Relaxed structures from a DFT study of CH3C(C)O adsorbed on Ni(111)

They can include metastable forms and reference structures, such as a clean host or a free molecule. Learned potentials proposed many of the starting structures, and made any amorphous part.

A slab (C3H3Ni64O, net moment 38.3 μB), relaxed in rev-vdW-DF2 with the first 32 atoms held:
71
Lattice="9.8909 0 0 -4.9455 8.5658 0 0 0 22.5" pbc="T T F"
Ni 0 0 6
Ni 2.473 0 6
Ni 4.946 0 6
Ni 7.418 0 6
Ni -1.236 2.141 6
Ni 1.236 2.141 6
Ni 3.709 2.141 6
Ni 6.182 2.141 6
Ni -2.473 4.283 6
Ni 0 4.283 6
Ni 2.473 4.283 6
Ni 4.946 4.283 6
Ni -3.709 6.424 6
Ni -1.236 6.424 6
Ni 1.236 6.424 6
Ni 3.709 6.424 6
Ni 0 1.428 8.019
Ni 2.473 1.428 8.019
Ni 4.946 1.428 8.019
Ni 7.418 1.428 8.019
Ni -1.236 3.569 8.019
Ni 1.236 3.569 8.019
Ni 3.709 3.569 8.019
Ni 6.182 3.569 8.019
Ni -2.473 5.71 8.019
Ni 0 5.71 8.019
Ni 2.473 5.71 8.019
Ni 4.946 5.71 8.019
Ni -3.709 7.852 8.019
Ni -1.236 7.852 8.019
Ni 1.236 7.852 8.019
Ni 3.709 7.852 8.019
Ni 1.237 0.723 10.049
Ni 3.711 0.713 10.001
Ni 8.649 0.712 10.031
Ni 7.43 2.848 10.027
Ni 4.962 2.858 10.005
Ni -1.224 4.989 10.027
Ni 1.236 5.002 10.032
Ni 3.712 4.99 10.028
Ni 6.192 4.99 10.024
Ni -2.468 7.122 10.005
Ni 2.472 7.138 10.033
Ni 4.952 7.138 10.027
Ni 6.166 0.706 10.056
Ni 0.029 2.838 10.084
Ni 2.466 2.849 10.051
Ni -0.001 7.155 10.056
Ni 8.65 2.134 12.034
Ni 3.753 2.202 12.004
Ni 6.212 2.161 12.022
Ni -2.467 4.279 12.027
Ni 0.004 4.29 12.034
Ni 2.471 4.316 12.018
Ni 4.956 4.3 12.019
Ni -1.239 6.388 12.023
Ni 1.228 6.443 12.039
Ni 3.703 6.427 12.032
Ni 6.171 6.405 12.019
Ni -2.505 8.495 12
Ni 4.913 8.549 12.015
Ni 2.452 8.562 12.038
Ni 4.913 0.018 12.218
Ni 1.233 2.143 12.247
C 3.531 0.816 13.197
O 1.679 1.846 14.174
C 2.758 1.188 14.357
C 3.189 0.832 15.741
H -1.518 8.326 15.795
H 4.114 1.379 15.985
H 2.406 1.089 16.465

A slab (C3H3Ni64O, net moment 38.5 μB), relaxed in rev-vdW-DF2 with the first 32 atoms held:
71
Lattice="9.8909 0 0 -4.9455 8.5658 0 0 0 22.5" pbc="T T F"
Ni 0 0 6
Ni 2.473 0 6
Ni 4.946 0 6
Ni 7.418 0 6
Ni -1.236 2.141 6
Ni 1.236 2.141 6
Ni 3.709 2.141 6
Ni 6.182 2.141 6
Ni -2.473 4.283 6
Ni 0 4.283 6
Ni 2.473 4.283 6
Ni 4.946 4.283 6
Ni -3.709 6.424 6
Ni -1.236 6.424 6
Ni 1.236 6.424 6
Ni 3.709 6.424 6
Ni 0 1.428 8.019
Ni 2.473 1.428 8.019
Ni 4.946 1.428 8.019
Ni 7.418 1.428 8.019
Ni -1.236 3.569 8.019
Ni 1.236 3.569 8.019
Ni 3.709 3.569 8.019
Ni 6.182 3.569 8.019
Ni -2.473 5.71 8.019
Ni 0 5.71 8.019
Ni 2.473 5.71 8.019
Ni 4.946 5.71 8.019
Ni -3.709 7.852 8.019
Ni -1.236 7.852 8.019
Ni 1.236 7.852 8.019
Ni 3.709 7.852 8.019
Ni 1.241 0.712 10.031
Ni 3.72 0.717 10.011
Ni 6.186 0.719 10.024
Ni 8.653 0.718 10.013
Ni 4.949 2.864 10.028
Ni 7.424 2.863 10.027
Ni -1.228 4.984 10.032
Ni 1.242 4.988 10.032
Ni 3.711 4.986 10.032
Ni -2.469 7.121 10.022
Ni 0.004 7.136 10.029
Ni 2.48 7.136 10.03
Ni 4.953 7.122 10.022
Ni 0.023 2.835 10.071
Ni 2.459 2.834 10.07
Ni 6.187 5.014 10.06
Ni 3.744 2.138 12.014
Ni 6.187 2.148 12.028
Ni 8.629 2.141 12.014
Ni -2.472 4.293 12.037
Ni 0.008 4.273 12.033
Ni 2.478 4.272 12.032
Ni 4.958 4.293 12.037
Ni -1.195 6.391 12.028
Ni 1.243 6.413 12.029
Ni 3.68 6.393 12.028
Ni -2.387 8.539 12.001
Ni 4.873 8.539 12.002
Ni 0.029 8.561 12.02
Ni 2.455 8.564 12.019
Ni 1.242 2.119 12.242
Ni -3.704 6.452 12.213
C -3.696 8.037 13.2
O 1.236 1.593 14.168
C 1.227 0.329 14.357
C -3.744 8.352 15.748
H 5.347 7.604 15.845
H -2.793 7.834 15.952
H 1.061 0.596 16.474

A slab (C3H3Ni64O, net moment 38.5 μB), relaxed in rev-vdW-DF2 with the first 32 atoms held:
71
Lattice="9.8909 0 0 -4.9455 8.5658 0 0 0 22.5" pbc="T T F"
Ni 0 0 6
Ni 2.473 0 6
Ni 4.946 0 6
Ni 7.418 0 6
Ni -1.236 2.141 6
Ni 1.236 2.141 6
Ni 3.709 2.141 6
Ni 6.182 2.141 6
Ni -2.473 4.283 6
Ni 0 4.283 6
Ni 2.473 4.283 6
Ni 4.946 4.283 6
Ni -3.709 6.424 6
Ni -1.236 6.424 6
Ni 1.236 6.424 6
Ni 3.709 6.424 6
Ni 0 1.428 8.019
Ni 2.473 1.428 8.019
Ni 4.946 1.428 8.019
Ni 7.418 1.428 8.019
Ni -1.236 3.569 8.019
Ni 1.236 3.569 8.019
Ni 3.709 3.569 8.019
Ni 6.182 3.569 8.019
Ni -2.473 5.71 8.019
Ni 0 5.71 8.019
Ni 2.473 5.71 8.019
Ni 4.946 5.71 8.019
Ni -3.709 7.852 8.019
Ni -1.236 7.852 8.019
Ni 1.236 7.852 8.019
Ni 3.709 7.852 8.019
Ni 1.248 0.716 10.034
Ni 6.187 0.698 10.006
Ni 8.659 0.714 10.027
Ni 0.015 2.854 10.032
Ni 4.952 2.855 10
Ni 1.232 4.99 10.027
Ni 3.7 5.001 10.003
Ni -2.462 7.144 10.032
Ni -0.003 7.131 10.027
Ni 2.473 7.133 10.024
Ni 4.953 7.132 10.028
Ni 3.722 0.732 10.056
Ni 2.497 2.849 10.056
Ni 7.427 2.863 10.05
Ni -1.257 4.979 10.084
Ni 6.198 4.99 10.05
Ni 0.019 0.003 12.03
Ni 2.495 0.019 12.039
Ni -1.192 2.122 12.018
Ni 1.27 2.141 12.041
Ni 6.226 2.074 11.999
Ni 0.015 4.275 12.035
Ni 2.454 4.304 12.023
Ni 4.913 4.348 11.997
Ni -1.23 6.43 12.034
Ni 1.241 6.421 12.025
Ni 3.708 6.442 12.019
Ni -3.696 6.459 12.018
Ni 0.016 8.529 12.024
Ni 2.497 8.548 12.019
Ni 3.756 2.159 12.218
Ni -2.462 4.282 12.25
C 5.133 2.964 13.195
O 6.971 4.008 14.181
C 5.882 3.367 14.36
C 5.41 3.075 15.746
H 5.007 2.054 15.806
H 4.587 3.764 15.994
H 6.225 3.215 16.467

A slab (C3H3Ni64O, net moment 38.6 μB), relaxed in rev-vdW-DF2 with the first 32 atoms held:
71
Lattice="9.8909 0 0 -4.9455 8.5658 0 0 0 22.5" pbc="T T F"
Ni 0 0 6
Ni 2.473 0 6
Ni 4.946 0 6
Ni 7.418 0 6
Ni -1.236 2.141 6
Ni 1.236 2.141 6
Ni 3.709 2.141 6
Ni 6.182 2.141 6
Ni -2.473 4.283 6
Ni 0 4.283 6
Ni 2.473 4.283 6
Ni 4.946 4.283 6
Ni -3.709 6.424 6
Ni -1.236 6.424 6
Ni 1.236 6.424 6
Ni 3.709 6.424 6
Ni 0 1.428 8.019
Ni 2.473 1.428 8.019
Ni 4.946 1.428 8.019
Ni 7.418 1.428 8.019
Ni -1.236 3.569 8.019
Ni 1.236 3.569 8.019
Ni 3.709 3.569 8.019
Ni 6.182 3.569 8.019
Ni -2.473 5.71 8.019
Ni 0 5.71 8.019
Ni 2.473 5.71 8.019
Ni 4.946 5.71 8.019
Ni -3.709 7.852 8.019
Ni -1.236 7.852 8.019
Ni 1.236 7.852 8.019
Ni 3.709 7.852 8.019
Ni 1.239 0.719 10.024
Ni 3.707 0.718 10.013
Ni 6.186 0.712 10.031
Ni 8.664 0.717 10.011
Ni 0.002 2.864 10.028
Ni 2.477 2.864 10.027
Ni -1.235 4.986 10.032
Ni 3.717 4.985 10.032
Ni 6.187 4.988 10.032
Ni -2.466 7.136 10.029
Ni 0.007 7.122 10.023
Ni 2.476 7.121 10.021
Ni 4.949 7.136 10.029
Ni 4.968 2.835 10.07
Ni 7.403 2.834 10.071
Ni 1.241 5.014 10.059
Ni -1.204 2.138 12.015
Ni 1.239 2.148 12.028
Ni 3.681 2.142 12.013
Ni 0.01 4.293 12.036
Ni 2.472 4.293 12.037
Ni 4.952 4.274 12.032
Ni 7.422 4.272 12.032
Ni -3.704 6.413 12.029
Ni -1.267 6.393 12.029
Ni 3.749 6.392 12.028
Ni -0.076 8.539 12.002
Ni 2.555 8.539 12.003
Ni -4.919 8.561 12.02
Ni -2.493 8.564 12.019
Ni 6.186 2.12 12.242
Ni 1.24 6.452 12.211
C 1.25 8.034 13.2
O 6.127 1.593 14.163
C 6.071 0.327 14.348
H 0.333 7.452 15.719
C 0.955 8.357 15.731
H 1.944 8.072 16.126
H 5.464 0.555 16.387

A slab (C3H3Ni64O, net moment 38.4 μB), relaxed in rev-vdW-DF2 with the first 32 atoms held:
71
Lattice="9.8909 0 0 -4.9455 8.5658 0 0 0 22.5" pbc="T T F"
Ni 0 0 6
Ni 2.473 0 6
Ni 4.946 0 6
Ni 7.418 0 6
Ni -1.236 2.141 6
Ni 1.236 2.141 6
Ni 3.709 2.141 6
Ni 6.182 2.141 6
Ni -2.473 4.283 6
Ni 0 4.283 6
Ni 2.473 4.283 6
Ni 4.946 4.283 6
Ni -3.709 6.424 6
Ni -1.236 6.424 6
Ni 1.236 6.424 6
Ni 3.709 6.424 6
Ni 0 1.428 8.019
Ni 2.473 1.428 8.019
Ni 4.946 1.428 8.019
Ni 7.418 1.428 8.019
Ni -1.236 3.569 8.019
Ni 1.236 3.569 8.019
Ni 3.709 3.569 8.019
Ni 6.182 3.569 8.019
Ni -2.473 5.71 8.019
Ni 0 5.71 8.019
Ni 2.473 5.71 8.019
Ni 4.946 5.71 8.019
Ni -3.709 7.852 8.019
Ni -1.236 7.852 8.019
Ni 1.236 7.852 8.019
Ni 3.709 7.852 8.019
Ni 3.715 0.713 9.999
Ni 8.669 0.712 10.033
Ni -0.004 2.848 10.027
Ni 2.464 2.859 10.004
Ni -1.239 4.989 10.027
Ni 1.236 4.991 10.024
Ni 3.716 4.99 10.028
Ni 6.192 5.002 10.032
Ni 0.005 7.122 10.006
Ni 2.477 7.138 10.027
Ni 4.957 7.14 10.034
Ni 1.261 0.708 10.056
Ni 6.191 0.722 10.05
Ni 4.962 2.849 10.05
Ni 7.398 2.838 10.085
Ni -2.46 7.156 10.056
Ni -1.222 2.134 12.035
Ni 1.217 2.163 12.023
Ni 3.677 2.206 11.998
Ni -2.467 4.288 12.034
Ni 0.005 4.279 12.025
Ni 2.472 4.301 12.02
Ni 4.958 4.318 12.018
Ni -3.687 6.443 12.04
Ni -1.22 6.387 12.024
Ni 1.26 6.406 12.019
Ni 3.728 6.427 12.03
Ni 0.045 8.498 11.998
Ni 2.517 8.546 12.018
Ni -4.912 8.565 12.041
Ni 2.52 0.017 12.218
Ni 6.193 2.14 12.25
C 3.898 0.821 13.194
O 5.733 1.869 14.183
C 4.643 1.228 14.361
C 4.173 0.924 15.746
H 3.194 1.399 15.913
H -0.921 8.404 15.856
H 4.897 1.285 16.486
